Relaxed structures: P42/mnm CrO2(101) on C2/m Ta2Te3(20-1)

3 cells of CrO2(101) on 2 of Ta2Te3(20-1), with [1-1-1] along [010]; the film is strained by +2.6% and +0.9% in the plane and −1.9% along its normal. The learned potential PET-MAD placed the film on the substrate, for up to three pairs of terminations. DFT then relaxed up to 6 Å on each side of the interface, with the rest of the substrate held and the rest of the film rigid, and the same atoms of each slab alone.

The interface (30 Cr, 60 O, 16 Ta and 24 Te atoms), relaxed in r2SCAN+rVV10:
130
Lattice="-7.0381 0 0 -1.7595 -10.2702 0 0 0 38.4" pbc="T T F"
Te -5.278 -3.469 6.554
Te -1.759 -3.469 6.554
Te -7.042 -0.183 7.313
Te -3.523 -0.183 7.313
Te -7.038 -7.047 7.393
Te -3.519 -7.047 7.393
Ta -7.04 -4.421 8.501
Ta -3.521 -4.421 8.501
Ta -5.28 -1.868 8.85
Ta -1.762 -1.868 8.85
Ta -7.046 -9.2 9.22
Ta -3.527 -9.2 9.22
Ta -5.28 -6.638 9.534
Ta -1.762 -6.638 9.534
Te -5.277 -4.027 10.639
Te -1.758 -4.027 10.639
Te -7.043 -0.615 10.755
Te -3.524 -0.615 10.755
Te -7.038 -7.568 11.479
Te -3.519 -7.568 11.479
Te -7.038 -3.085 13.901
Te -3.519 -3.085 13.901
Te -3.523 -10.066 14.575
Te -7.031 -10.032 14.599
Te -1.733 -6.58 14.636
Te -5.274 -6.58 14.658
Ta -1.754 -3.952 15.892
Ta -5.289 -3.946 15.898
Ta -7.019 -1.475 16.147
Ta -3.532 -1.465 16.133
Ta -1.786 -8.736 16.413
Ta -5.25 -8.721 16.463
Ta -3.488 -6.194 16.739
Ta -7.033 -6.2 16.786
Te -7.045 -3.565 18.04
Te -3.516 -3.558 18.011
Te -1.761 -0.157 17.98
Te -5.277 -0.119 18.013
Te -1.782 -7.189 18.683
Te -5.236 -7.08 18.708
O -4.412 -9.305 21.041
O -5.566 -2.451 21.027
O -6.72 -7.864 21.099
O -1.406 -5.767 21.109
O -3.716 -4.4 21.087
O -0.797 -0.98 21.058
Cr -4.999 -7.717 21.766
Cr -8.317 -7.513 21.8
Cr -2.03 -4.292 21.82
Cr -5.324 -4.058 21.797
Cr -6.146 -0.893 21.782
Cr -2.391 -0.63 21.791
O -8.498 -9.307 22.383
O -3.214 -7.252 22.351
O -5.561 -5.863 22.351
O -7.324 -3.803 22.391
O -2.611 -2.425 22.374
O -4.401 -0.417 22.373
O -3.838 -10.264 23.419
O -5.571 -8.181 23.412
O -7.957 -6.858 23.435
O -2.636 -4.751 23.43
O -5.006 -3.418 23.424
O -6.739 -1.338 23.416
Cr -5.651 -9.972 24.087
Cr -2.05 -9.906 24.102
Cr -2.717 -6.562 24.096
Cr -6.168 -6.482 24.095
Cr -6.815 -3.128 24.099
Cr -3.222 -3.043 24.108
O -7.38 -9.606 24.801
O -2.73 -8.278 24.806
O -4.452 -6.181 24.793
O -6.831 -4.851 24.806
O -1.512 -2.755 24.803
O -3.896 -1.422 24.81
O -5.119 -9.226 25.773
O -6.83 -7.123 25.77
O -2.189 -5.805 25.774
O -3.897 -3.699 25.768
O -6.289 -2.378 25.776
O -0.964 -0.277 25.767
Cr -6.878 -8.892 26.492
Cr -3.359 -8.892 26.492
Cr -7.465 -5.469 26.492
Cr -3.946 -5.469 26.492
Cr -4.532 -2.045 26.492
Cr -1.013 -2.045 26.492
O -1.607 -8.577 27.213
O -3.969 -7.225 27.213
O -5.713 -5.153 27.213
O -1.036 -3.802 27.213
O -2.78 -1.73 27.213
O -5.142 -0.379 27.213
O -3.999 -9.517 28.154
O -6.36 -8.166 28.154
O -1.066 -6.094 28.154
O -3.428 -4.742 28.154
O -5.172 -2.67 28.154
O -0.495 -1.319 28.154
Cr -8.127 -7.85 28.876
Cr -4.608 -7.85 28.876
Cr -5.195 -4.427 28.876
Cr -1.676 -4.427 28.876
Cr -5.781 -1.004 28.876
Cr -2.262 -1.004 28.876
O -8.15 -9.607 29.597
O -2.857 -7.535 29.597
O -5.218 -6.184 29.597
O -6.962 -4.112 29.597
O -2.285 -2.76 29.597
O -4.029 -0.688 29.597
O -5.248 -8.475 30.538
O -7.61 -7.124 30.538
O -2.316 -5.052 30.538
O -4.677 -3.7 30.538
O -6.421 -1.628 30.538
O -1.744 -0.277 30.538
Cr -8.79 -10.232 31.26
Cr -5.271 -10.232 31.26
Cr -5.858 -6.809 31.26
Cr -2.339 -6.809 31.26
Cr -6.444 -3.385 31.26
Cr -2.925 -3.385 31.26
O -7.038 -9.917 31.981
O -2.362 -8.565 31.981
O -4.106 -6.493 31.981
O -6.467 -5.142 31.981
O -1.173 -3.07 31.981
O -3.535 -1.718 31.981

The strained slab of P42/mnm CrO2(101) alone (30 Cr and 60 O atoms), relaxed in r2SCAN+rVV10:
90
Lattice="-7.0381 0 0 -1.7595 -10.2702 0 0 0 24" pbc="T T F"
O -4.381 -9.27 6.575
O -6.622 -7.777 6.588
O -1.448 -5.847 6.575
O -3.689 -4.354 6.588
O -5.554 -2.423 6.576
O -0.756 -0.931 6.588
Cr -4.937 -7.732 7.307
Cr -8.217 -7.478 7.303
Cr -2.005 -4.309 7.306
Cr -5.284 -4.054 7.303
Cr -6.11 -0.885 7.306
Cr -2.351 -0.631 7.303
O -8.438 -9.267 7.886
O -3.192 -7.251 7.885
O -5.506 -5.844 7.886
O -7.297 -3.828 7.885
O -2.573 -2.42 7.886
O -4.365 -0.405 7.885
O -3.799 -10.255 8.932
O -5.531 -8.174 8.931
O -7.905 -6.831 8.932
O -2.599 -4.751 8.931
O -4.972 -3.408 8.932
O -6.704 -1.328 8.931
Cr -5.609 -9.974 9.602
Cr -2.014 -9.89 9.611
Cr -2.676 -6.551 9.602
Cr -6.119 -6.467 9.611
Cr -6.782 -3.127 9.602
Cr -3.187 -3.043 9.611
O -7.34 -9.601 10.31
O -2.682 -8.267 10.318
O -4.407 -6.178 10.31
O -6.787 -4.843 10.319
O -1.475 -2.754 10.31
O -3.854 -1.42 10.319
O -5.075 -9.216 11.279
O -6.795 -7.122 11.274
O -2.142 -5.793 11.279
O -3.862 -3.699 11.274
O -6.248 -2.37 11.28
O -0.93 -0.275 11.274
Cr -6.835 -8.889 12
Cr -3.316 -8.889 12
Cr -7.422 -5.466 12
Cr -3.903 -5.466 12
Cr -4.489 -2.042 12
Cr -0.97 -2.042 12
O -1.564 -8.574 12.721
O -3.926 -7.223 12.721
O -5.67 -5.151 12.721
O -0.993 -3.799 12.721
O -2.737 -1.727 12.721
O -5.099 -0.376 12.721
O -3.956 -9.514 13.663
O -6.317 -8.163 13.663
O -8.062 -6.091 13.663
O -3.385 -4.739 13.663
O -5.129 -2.667 13.663
O -0.452 -1.316 13.663
Cr -8.085 -7.848 14.384
Cr -4.566 -7.848 14.384
Cr -5.152 -4.424 14.384
Cr -1.633 -4.424 14.384
Cr -5.739 -1.001 14.384
Cr -2.22 -1.001 14.384
O -8.108 -9.604 15.105
O -2.814 -7.532 15.105
O -5.175 -6.181 15.105
O -6.919 -4.109 15.105
O -2.243 -2.757 15.105
O -3.987 -0.685 15.105
O -5.205 -8.472 16.047
O -7.567 -7.121 16.047
O -2.273 -5.049 16.047
O -4.634 -3.698 16.047
O -6.378 -1.626 16.047
O -1.702 -0.274 16.047
Cr -8.747 -10.229 16.768
Cr -5.228 -10.229 16.768
Cr -5.815 -6.806 16.768
Cr -2.296 -6.806 16.768
Cr -6.401 -3.382 16.768
Cr -2.882 -3.382 16.768
O -6.996 -9.914 17.489
O -2.319 -8.562 17.489
O -4.063 -6.49 17.489
O -6.425 -5.139 17.489
O -1.131 -3.067 17.489
O -3.492 -1.716 17.489
